Computed properties of CaGaAlS4 (P4/nbm)

This crystal was built from BaGaAlS4 (P4/nbm; itself a constructed crystal) by replacing Ba by Ca.

Method
We optimised the atoms and lattice with plane-wave r2SCAN in our DFT code, keeping the symmetry. For comparison we relaxed it with the hybrid HSE06 (VASP).

Computing times, on virtual CPUs of a shared AMD EPYC server
Method | k-points | One run
r2SCAN (our DFT code) | 3×3×4 | 31 s on 1 CPU
LAK (VASP) | 3×3×4 | not given
DD-r2SCANH (our DFT code) | 2×2×2 | 61 s on 1 CPU
HSE06 (VASP) | 2×2×3 | not given
One run is the wall time to compute the 14-atom cell from scratch, at fixed geometry with those k-points, plus any analysis of its bands, orbitals and charges, which differs between methods. One run of DD-r2SCANH (our DFT code) leaves out the run for its permittivity. Semilocal runs correct the energies, forces and stresses of HSE06 (VASP) for a coarse k-mesh, and a single run's time leaves them out.

The formation energy's elemental references include the S8 molecule. For the thermal conductivity, force constants were fitted to randomly displaced supercells, with k-meshes of their own, for the phonons' Boltzmann equation with three-phonon, four-phonon and isotope scattering. The crystal is perfect, ordered and at its 0 K volume, and conduction and scattering by electrons are left out. With r2SCAN or PBEsol, half of about 90 measured crystals came within a fifth and nine in ten within a factor of 2, not counting the softest and most anharmonic, for which no value is given. Heat that tunnels between modes is added, by Wigner's formula. A random alloy can conduct several times less than an ordered one, and tens of times less if its masses differ widely. A learned potential lacks long-range dipole forces, and is typically 10 to 25% from DFT. The HSE06 k-mesh is coarse, which can put its gap about 0.05 eV off.

Structure
{"space_group": "P4/nbm (No. 125, origin choice 1)", "abc_angstrom": [7.218, 7.218, 5.941], "angles": [90, 90, 90], "sites": [["Al", "2c", 0, 0.5, 0], ["S", "8m", 0.1687, 0.3313, 0.2429], ["Ga", "2d", 0, 0.5, 0.5], ["Ca", "2a", 0, 0, 0]]}

Stability
At 0 K, r2SCAN finds no imaginary vibration at the zone centre.

Properties
Property | r2SCAN | HSE06
Band gap (eV) | 2.83 | 3.48
Formation energy (eV/atom) | −1.477 | −1.380
Volume per atom (Å³) | 22.11 | 22.14
Mean lattice thermal conductivity at 300 K (W/(m K)) | 3.16 | n/a

In r2SCAN the gap is indirect; the valence edge is mainly S p; the conduction edge is mainly Ga s and S p. BLYP in the program VASP disagrees on the volume per atom, giving 24.01 Å³.